Relaxed structures: Fm-3m LaP(100) on Pm-3m BaSnO3(100)

5 cells of LaP(100) on 5 of BaSnO3(100), with [03-1] along [012]; the film is strained by −3.6% and −3.6% in the plane and +0.5% along its normal. The learned potential PET-MAD placed the film on the substrate, for up to three pairs of terminations. DFT then relaxed up to 6 Å on each side of the interface, with the rest of the substrate held and the rest of the film rigid, and the same atoms of each slab alone.

The interface (25 Ba, 40 La, 75 O, 40 P and 25 Sn atoms), relaxed in r2SCAN+rVV10:
205
Lattice="4.1233 8.2465 0 -8.2465 4.1233 0 0 0 56" pbc="T T F"
O -2.065 2.06 6.746
O -6.188 6.183 6.746
O -2.065 6.183 6.746
O 2.059 6.183 6.746
O -2.065 10.307 6.746
Ba -8.245 4.122 6.87
Ba -4.122 4.122 6.87
Ba 0.001 4.122 6.87
Ba -4.122 8.245 6.87
Ba 0.001 8.245 6.87
Sn -2.063 2.059 8.785
O 0 2.06 8.806
O -6.184 4.122 8.806
O -2.061 4.122 8.806
Sn -6.186 6.183 8.785
O -4.123 6.183 8.806
Sn -2.063 6.183 8.785
O 0 6.183 8.806
Sn 2.061 6.183 8.785
O -6.184 8.245 8.806
O -2.061 8.245 8.806
O 2.062 8.245 8.806
O -4.123 10.307 8.806
Sn -2.063 10.306 8.785
O 0 10.307 8.806
O -2.063 2.062 10.855
Ba -4.126 4.12 10.884
Ba -0.003 4.12 10.884
O -6.186 6.185 10.855
O -2.063 6.185 10.855
O 2.061 6.185 10.855
Ba -4.126 8.244 10.884
Ba -0.002 8.244 10.884
Ba 4.121 8.244 10.884
O -2.063 10.309 10.855
O -4.123 2.062 12.919
Sn -2.062 2.062 12.919
O 0 2.062 12.919
O -6.185 4.123 12.919
O -2.062 4.123 12.919
O 2.062 4.123 12.919
Sn -6.185 6.185 12.919
O -4.123 6.185 12.919
Sn -2.062 6.185 12.919
O 0 6.185 12.919
Sn 2.062 6.185 12.919
O -2.062 8.247 12.919
O 2.062 8.246 12.919
O -4.123 10.308 12.919
Sn -2.062 10.308 12.919
Ba 0 0 14.98
O -2.062 2.062 14.98
Ba -4.123 4.123 14.98
Ba 0 4.123 14.98
O -6.185 6.185 14.98
O -2.062 6.185 14.98
O 2.062 6.185 14.98
Ba -4.123 8.246 14.98
Ba 0 8.246 14.98
O -2.062 10.308 14.98
O -4.123 2.062 17.042
Sn -2.062 2.062 17.042
O 0 2.062 17.042
O -6.185 4.123 17.042
O -2.062 4.123 17.042
O 2.062 4.123 17.042
Sn -6.185 6.185 17.042
O -4.123 6.185 17.042
Sn -2.062 6.185 17.042
O 0 6.185 17.042
Sn 2.062 6.185 17.042
O -2.062 8.247 17.042
O 2.062 8.246 17.042
O -4.123 10.308 17.042
Sn -2.062 10.308 17.042
Ba 0 0 19.103
O -2.062 2.062 19.103
Ba -4.123 4.123 19.103
Ba 0 4.123 19.103
O -6.185 6.185 19.103
O -2.062 6.185 19.103
O 2.062 6.185 19.103
Ba -4.123 8.246 19.103
Ba 0 8.246 19.103
O -2.062 10.308 19.103
O -2.055 4.126 21.083
Sn 2.072 6.173 21.146
O -6.171 8.22 21.079
O -0.019 10.28 21.088
Sn -2.083 2.071 21.152
O 0.009 2.064 21.21
O -6.148 4.148 21.196
Sn -6.174 6.2 21.172
O -4.131 6.159 21.225
Sn -2.076 6.153 21.176
O -0.016 6.191 21.164
O -2.125 8.223 21.2
O 2.073 8.247 21.201
O -4.101 10.334 21.152
Sn -2.058 10.309 21.151
O 2.069 5.859 23.116
Ba -0.116 8.222 23.126
O -2.185 2.332 23.162
Ba -0.011 4.108 23.25
Ba -8.105 4.172 23.166
O -1.956 10.351 23.217
O -2.135 6.053 23.315
Ba -4.116 8.17 23.301
Ba -4.161 4.18 23.387
O -6.139 6.27 23.405
O 2.076 8.249 24.484
O -4.135 10.353 24.927
O 0.077 6.271 25.022
Sn -2.121 1.891 25.116
Sn 2.101 6.341 25.057
Sn -2.156 10.245 25.236
O -0.076 2.089 25.269
O -1.983 8.187 25.335
Sn -1.907 6.089 25.399
O -0.053 10.029 25.38
Sn -6.276 6.298 25.512
O -2.057 3.946 25.571
O -6.294 4.073 25.551
O -4.099 6.173 25.604
O 2.056 4.356 25.709
P 2.341 8.26 27.611
La -0.501 8.753 27.561
La -1.359 3.071 27.904
La -7.089 3.769 27.928
La 1.982 5.321 28.04
P -1.026 5.93 28.014
La -3.868 6.211 28.035
P -6.711 6.587 28.143
P -3.332 9.226 28.082
P -4.22 3.325 28.278
P -1.329 2.945 31.002
P 1.946 5.407 31.007
La 2.343 8.31 31.029
La -4.243 3.325 31.101
P -7.161 3.775 31.093
La -0.953 5.848 31.07
P -3.829 6.252 31.127
La -6.711 6.628 31.125
P -0.5 8.681 31.103
La -3.371 9.13 31.055
La -1.353 2.937 34.133
P -4.24 3.35 34.133
La -7.126 3.762 34.133
La 1.945 5.411 34.133
P -0.941 5.824 34.133
La -3.827 6.236 34.133
P -6.714 6.648 34.133
P 2.358 8.298 34.133
La -0.529 8.71 34.133
P -3.415 9.122 34.133
P -1.353 2.937 37.171
La -4.24 3.35 37.171
P -7.126 3.762 37.171
P 1.945 5.411 37.171
La -0.941 5.824 37.171
P -3.827 6.236 37.171
La -6.714 6.648 37.171
La 2.358 8.298 37.171
P -0.529 8.71 37.171
La -3.415 9.122 37.171
La -1.353 2.937 40.21
P -4.24 3.35 40.21
La -7.126 3.762 40.21
La 1.945 5.411 40.21
P -0.941 5.824 40.21
La -3.827 6.236 40.21
P -6.714 6.648 40.21
P 2.358 8.298 40.21
La -0.529 8.71 40.21
P -3.415 9.122 40.21
P -1.353 2.937 43.249
La -4.24 3.35 43.249
P -7.126 3.762 43.249
P 1.945 5.411 43.249
La -0.941 5.824 43.249
P -3.827 6.236 43.249
La -6.714 6.648 43.249
La 2.358 8.298 43.249
P -0.529 8.71 43.249
La -3.415 9.122 43.249
La -1.35 2.942 46.242
La -7.123 3.766 46.242
La 1.948 5.416 46.242
La -3.824 6.24 46.242
La -0.526 8.714 46.242
P -4.239 3.355 46.279
P -0.94 5.829 46.279
P -6.713 6.654 46.279
P 2.358 8.303 46.279
P -3.414 9.127 46.279
La -4.233 3.357 49.213
La -0.934 5.831 49.213
La -6.707 6.656 49.213
La 2.364 8.305 49.213
La -3.408 9.13 49.213
P -1.346 2.946 49.268
P -7.119 3.771 49.268
P 1.952 5.42 49.268
P -3.82 6.245 49.268
P -0.522 8.719 49.268

The strained slab of Fm-3m LaP(100) alone (40 La and 40 P atoms), relaxed in r2SCAN+rVV10:
80
Lattice="4.1233 8.2465 0 -8.2465 4.1233 0 0 0 34.56" pbc="T T F"
La -1.402 2.823 6.659
P -4.288 3.236 6.652
La -7.174 3.648 6.659
La 1.897 5.297 6.659
P -0.989 5.709 6.652
La -3.876 6.122 6.659
P -6.762 6.534 6.652
P 2.309 8.183 6.652
La -0.577 8.596 6.659
P -3.463 9.008 6.651
P -1.402 2.823 9.646
P -7.174 3.647 9.646
P 1.897 5.297 9.646
P -3.876 6.121 9.646
P -0.577 8.595 9.646
La -4.288 3.235 9.661
La -0.99 5.709 9.661
La -6.762 6.534 9.661
La 2.309 8.183 9.661
La -3.463 9.008 9.661
La -1.402 2.822 12.722
P -4.289 3.234 12.722
La -7.175 3.647 12.722
La 1.896 5.296 12.722
P -0.99 5.708 12.722
La -3.876 6.121 12.722
P -6.763 6.533 12.722
P 2.309 8.182 12.722
La -0.578 8.595 12.722
P -3.464 9.007 12.722
P -1.402 2.822 15.761
La -4.289 3.234 15.761
P -7.175 3.647 15.761
P 1.896 5.296 15.761
La -0.99 5.708 15.761
P -3.876 6.121 15.761
La -6.763 6.533 15.761
La 2.309 8.182 15.761
P -0.578 8.595 15.761
La -3.464 9.007 15.761
La -1.402 2.822 18.8
P -4.289 3.234 18.8
La -7.175 3.647 18.8
La 1.896 5.296 18.8
P -0.99 5.708 18.8
La -3.876 6.121 18.8
P -6.763 6.533 18.8
P 2.309 8.182 18.8
La -0.578 8.595 18.8
P -3.464 9.007 18.8
P -1.402 2.822 21.839
La -4.289 3.234 21.839
P -7.175 3.647 21.839
P 1.896 5.296 21.839
La -0.99 5.708 21.839
P -3.876 6.121 21.839
La -6.763 6.533 21.839
La 2.309 8.182 21.839
P -0.578 8.595 21.839
La -3.464 9.007 21.839
La -1.399 2.826 24.832
La -7.172 3.651 24.832
La 1.899 5.3 24.832
La -3.873 6.125 24.832
La -0.575 8.599 24.832
P -4.288 3.24 24.869
P -0.989 5.713 24.869
P -6.762 6.538 24.869
P 2.309 8.188 24.869
P -3.463 9.012 24.869
La -4.282 3.242 27.803
La -0.983 5.716 27.803
La -6.756 6.541 27.803
La 2.315 8.19 27.803
La -3.457 9.015 27.803
P -1.395 2.831 27.858
P -7.168 3.655 27.858
P 1.903 5.305 27.858
P -3.869 6.129 27.858
P -0.571 8.603 27.858

The interface (25 Ba, 40 La, 75 O, 40 P and 25 Sn atoms), relaxed in r2SCAN+rVV10:
205
Lattice="4.1233 8.2465 0 -8.2465 4.1233 0 0 0 56" pbc="T T F"
Sn -2.063 2.06 6.611
O -0.001 2.059 6.593
O -6.182 4.122 6.593
O -2.059 4.122 6.593
Sn -6.187 6.184 6.611
O -4.124 6.182 6.593
Sn -2.063 6.184 6.611
O -0.001 6.182 6.593
Sn 2.06 6.184 6.611
O -6.182 8.245 6.593
O -2.059 8.245 6.593
O 2.064 8.245 6.593
O -4.124 10.306 6.593
Sn -2.063 10.307 6.611
O -0.001 10.306 6.593
O -2.062 2.061 8.637
Ba -4.125 4.12 8.584
Ba -0.002 4.12 8.584
O -6.185 6.184 8.637
O -2.062 6.184 8.637
O 2.062 6.184 8.637
Ba -4.125 8.243 8.584
Ba -0.002 8.243 8.584
Ba 4.122 8.243 8.584
O -2.062 10.307 8.637
O -4.123 2.061 10.693
Sn -2.061 2.06 10.699
O 0.001 2.061 10.693
O -6.183 4.122 10.694
O -2.059 4.122 10.694
Sn -6.184 6.183 10.699
O -4.123 6.184 10.693
Sn -2.061 6.183 10.699
O 0.001 6.184 10.693
Sn 2.062 6.183 10.699
O -6.183 8.245 10.694
O -2.059 8.245 10.694
O 2.064 8.245 10.694
O -4.122 10.308 10.693
Sn -2.061 10.306 10.699
Ba 0 0 12.754
O -2.062 2.062 12.754
Ba -4.123 4.123 12.754
Ba 0 4.123 12.754
O -6.185 6.185 12.754
O -2.062 6.185 12.754
O 2.062 6.185 12.754
Ba -4.123 8.246 12.754
Ba 0 8.246 12.754
O -2.062 10.308 12.754
O -4.123 2.062 14.815
Sn -2.062 2.062 14.815
O 0 2.062 14.815
O -6.185 4.123 14.815
O -2.062 4.123 14.815
O 2.062 4.123 14.815
Sn -6.185 6.185 14.815
O -4.123 6.185 14.815
Sn -2.062 6.185 14.815
O 0 6.185 14.815
Sn 2.062 6.185 14.815
O -2.062 8.247 14.815
O 2.062 8.246 14.815
O -4.123 10.308 14.815
Sn -2.062 10.308 14.815
Ba 0 0 16.877
O -2.062 2.062 16.877
Ba -4.123 4.123 16.877
Ba 0 4.123 16.877
O -6.185 6.185 16.877
O -2.062 6.185 16.877
O 2.062 6.185 16.877
Ba -4.123 8.246 16.877
Ba 0 8.246 16.877
O -2.062 10.308 16.877
O -4.123 2.062 18.939
Sn -2.062 2.062 18.939
O 0 2.062 18.939
O -6.185 4.123 18.939
O -2.062 4.123 18.939
O 2.062 4.123 18.939
Sn -6.185 6.185 18.939
O -4.123 6.185 18.939
Sn -2.062 6.185 18.939
O 0 6.185 18.939
Sn 2.062 6.185 18.939
O -2.062 8.247 18.939
O 2.062 8.246 18.939
O -4.123 10.308 18.939
Sn -2.062 10.308 18.939
Ba -0.001 0 20.964
O -2.119 2.059 21.022
Ba -4.124 4.116 20.98
Ba -0.014 4.116 20.968
O -6.191 6.125 20.977
O -2.062 6.185 20.995
O 2.069 6.243 20.976
Ba -4.11 8.252 20.968
Ba 0.001 8.253 20.98
O -2.003 10.311 21.023
O 2.062 4.123 22.857
O -0.012 2.029 22.994
Sn -6.183 6.207 23.024
O -4.109 6.178 22.979
O -0.014 6.19 22.976
Sn 2.059 6.163 23.023
O -4.11 10.339 22.997
Sn -2.05 2.055 23.131
O -6.144 4.11 23.092
O -2.081 4.085 23.102
Sn -2.062 6.184 23.059
O -2.042 8.283 23.102
O 2.021 8.258 23.088
Sn -2.071 10.313 23.13
O -4.123 2.061 23.296
Ba 4.121 8.24 24.906
Ba -4.172 4.194 25.015
Ba 0.006 4.188 24.97
O 2.018 6.069 25.013
O -6.141 6.305 25.015
Ba -4.129 8.182 24.969
Ba 0.044 8.181 25.015
O -2.061 6.183 25.069
O -1.844 1.974 25.285
O -2.271 10.388 25.287
La -1.324 1.691 27.797
La -2.768 10.655 27.795
P -6.585 5.304 28.157
P 2.498 7.038 28.156
P 0.016 10.294 28.231
P -0.804 4.516 28.289
P -3.284 7.827 28.286
La -6.167 8.231 28.351
La -3.699 4.977 28.498
La -0.387 7.366 28.498
La -6.637 5.317 31.232
La 2.55 7.024 31.232
P -1.236 1.637 31.3
La -0.805 4.475 31.336
P -3.704 4.95 31.341
P -0.383 7.391 31.341
La -3.281 7.866 31.334
P -6.167 8.232 31.273
La 0.018 10.294 31.289
P -2.851 10.704 31.303
La -1.218 1.635 34.366
P -0.806 4.521 34.366
La -3.692 4.933 34.366
P -6.579 5.346 34.366
P 2.493 6.995 34.366
La -0.394 7.407 34.366
P -3.28 7.819 34.366
La -6.166 8.232 34.366
P 0.018 10.293 34.366
La -2.868 10.706 34.366
P -1.218 1.635 37.405
La -0.806 4.521 37.405
P -3.692 4.933 37.405
La -6.579 5.346 37.405
La 2.493 6.995 37.405
P -0.394 7.407 37.405
La -3.28 7.819 37.405
P -6.166 8.232 37.405
La 0.018 10.293 37.405
P -2.868 10.706 37.405
La -1.218 1.635 40.444
P -0.806 4.521 40.444
La -3.692 4.933 40.444
P -6.579 5.346 40.444
P 2.493 6.995 40.444
La -0.394 7.407 40.444
P -3.28 7.819 40.444
La -6.166 8.232 40.444
P 0.018 10.293 40.444
La -2.868 10.706 40.444
P -1.218 1.635 43.483
La -0.806 4.521 43.483
P -3.692 4.933 43.483
La -6.579 5.346 43.483
La 2.493 6.995 43.483
P -0.394 7.407 43.483
La -3.28 7.819 43.483
P -6.166 8.232 43.483
La 0.018 10.293 43.483
P -2.868 10.706 43.483
La -1.215 1.639 46.475
P -4.104 2.052 46.513
P -0.805 4.526 46.513
La -3.689 4.938 46.475
P -6.578 5.351 46.513
P 2.493 7 46.513
La -0.391 7.412 46.475
P -3.279 7.825 46.513
La -6.163 8.236 46.475
La -2.865 10.71 46.475
La -4.098 2.055 49.447
La -0.799 4.529 49.447
La -6.572 5.353 49.447
La 2.499 7.003 49.447
La -3.274 7.827 49.447
P -1.212 1.643 49.502
P -3.685 4.942 49.502
P -0.387 7.416 49.502
P -6.159 8.241 49.502
P -2.861 10.714 49.502
